Relaxed surfaces of LaSrScIrSiO3 (P4/nmm)

Miller indices refer to the conventional cell with roughly a = 4.1 Å, c = 15.3 Å. A slab's termination, or an adsorbate's site, needn't be the most stable one. Unless it was free, the lattice is the bulk crystal's, which may come from another functional.

A (001) slab with La2Sc4Sr4O12 beyond the crystal's formula (Ir4La6O24Sc8Si4Sr8), relaxed in r2SCAN:
54
Lattice="4.08 0 0 0 8.16 0 0 0 41.0062" pbc="T T F"
La 1.02 3.061 7.935
O 3.06 3.062 8.967
O 1.02 1.261 9.446
O 1.02 4.862 9.446
Sc 3.06 0.97 9.786
Sc 3.06 5.152 9.786
O 3.06 7.142 9.995
Sr 1.02 7.14 11.428
Sr 1.02 3.061 11.574
O 3.06 1.323 11.711
O 3.06 4.803 11.711
O 1.02 7.145 13.816
O 1.02 3.062 13.928
Sr 3.06 1.074 14.159
Sr 3.06 5.042 14.162
Sc 1.02 7.14 15.831
Sc 1.02 3.059 15.93
O 1.02 1.013 16.131
O 1.02 5.108 16.13
O 3.06 7.14 16.108
O 3.06 3.06 16.153
La 3.06 1 17.807
La 3.06 5.119 17.809
Si 1.02 3.058 19.245
Si 1.02 7.142 19.256
Ir 1.02 1.021 20.507
Ir 3.06 3.059 20.499
Ir 1.02 5.099 20.499
Ir 3.06 7.141 20.507
Si 3.06 1.022 21.761
Si 3.06 5.098 21.75
La 1.02 3.079 23.199
La 1.02 7.12 23.198
O 1.02 1.02 24.853
O 3.06 3.067 24.875
O 1.02 5.1 24.898
O 3.06 7.132 24.876
Sc 3.06 1.021 25.076
Sc 3.06 5.1 25.175
Sr 1.02 3.006 26.847
Sr 1.02 7.198 26.844
O 3.06 1.018 27.078
O 3.06 5.095 27.191
O 1.02 2.757 29.296
O 1.02 7.437 29.295
Sr 3.06 1.019 29.432
Sr 3.06 5.1 29.579
O 1.02 5.098 31.011
Sc 1.02 3.11 31.22
Sc 1.02 7.088 31.22
O 3.06 2.819 31.56
O 3.06 7.378 31.56
O 1.02 1.018 32.04
La 3.06 1.019 33.072

A (001) slab with Ir2La2Si2 beyond the crystal's formula (Ir4La4O6Sc2Si4Sr2), relaxed in r2SCAN:
22
Lattice="4.08 0 0 0 4.08 0 0 0 36.4566" pbc="T T F"
La 3.06 3.06 8.039
Si 1.02 1.02 9.245
Ir 3.06 1.02 10.514
Ir 1.02 3.06 10.514
Si 3.06 3.06 11.803
La 1.02 1.02 13.227
O 3.06 1.02 14.892
O 1.02 3.06 14.892
Sc 3.06 3.06 15.174
Sr 1.02 1.02 16.893
O 3.06 3.06 17.172
O 1.02 1.02 19.285
Sr 3.06 3.06 19.564
Sc 1.02 1.02 21.282
O 3.06 1.02 21.565
O 1.02 3.06 21.565
La 3.06 3.06 23.23
Si 1.02 1.02 24.654
Ir 3.06 1.02 25.943
Ir 1.02 3.06 25.943
Si 3.06 3.06 27.211
La 1.02 1.02 28.417

A (001) slab with Sr4O2 beyond the crystal's formula (Ir4La4O14Sc4Si4Sr8), relaxed in r2SCAN:
38
Lattice="4.08 0 0 0 8.16 0 0 0 33.7002" pbc="T T F"
Sr 1.02 3.374 7.877
Sr 1.02 6.83 7.875
O 3.06 5.102 8.036
O 1.02 3.231 10.2
O 1.02 6.972 10.197
Sr 3.06 5.103 10.496
Sr 3.06 1.015 10.604
Sc 1.02 3.082 12.217
Sc 1.02 7.117 12.219
O 1.02 1.02 12.311
O 3.06 7.155 12.442
O 3.06 3.044 12.458
O 1.02 5.099 12.582
La 3.06 1.017 14.185
La 3.06 5.101 14.167
Si 1.02 3.046 15.592
Si 1.02 7.154 15.592
Ir 3.06 3.062 16.841
Ir 1.02 5.102 16.845
Ir 1.02 1.018 16.859
Ir 3.06 7.138 16.856
Si 3.06 1.034 18.108
Si 3.06 5.085 18.108
La 1.02 3.063 19.516
La 1.02 7.139 19.533
O 3.06 7.141 21.118
O 1.02 1.036 21.242
O 1.02 5.085 21.259
O 3.06 3.06 21.39
Sc 3.06 0.998 21.483
Sc 3.06 5.123 21.481
Sr 1.02 3.065 23.097
Sr 1.02 7.137 23.204
O 3.06 0.849 23.5
O 3.06 5.268 23.503
O 1.02 7.138 25.664
Sr 3.06 0.706 25.823
Sr 3.06 5.41 25.825

A (001) slab with Sr2 beyond the crystal's formula (Ir2La2O6Sc2Si2Sr4), relaxed in r2SCAN:
18
Lattice="4.08 0 0 0 4.08 0 0 0 33.7002" pbc="T T F"
Sr 1.02 1.02 7.843
O 1.02 1.02 10.196
Sr 3.06 3.06 10.576
Sc 1.02 1.02 12.22
O 3.06 1.02 12.449
O 1.02 3.06 12.449
La 3.06 3.06 14.177
Si 1.02 1.02 15.591
Ir 3.06 1.02 16.85
Ir 1.02 3.06 16.85
Si 3.06 3.06 18.109
La 1.02 1.02 19.523
O 3.06 1.02 21.251
O 1.02 3.06 21.251
Sc 3.06 3.06 21.48
Sr 1.02 1.02 23.124
O 3.06 3.06 23.505
Sr 3.06 3.06 25.858
